Relaxed crystal structures

LiHf48 (R32), no spin, relaxed in r2SCAN:
{"group": "R32", "cell": {"a": 11.149, "c": 30.115}, "sites": [["Li", "3a", 0, 0, 0], ["Hf", "9d", 0.2043, 0, 0], ["Hf", "9d", 0.6706, 0, 0], ["Hf", "18f", 0.165, 0.508, 0], ["Hf", "9e", 0.1651, 0, 0.5], ["Hf", "9e", 0.6653, 0, 0.5], ["Hf", "18f", 0.1684, 0.5009, 0.5007], ["Hf", "18f", 0.3259, -0.007, 0.2487], ["Hf", "18f", 0.8354, 0.0043, 0.25], ["Hf", "18f", 0.3373, 0.5011, 0.25], ["Hf", "18f", 0.8316, 0.4984, 0.2507]]}
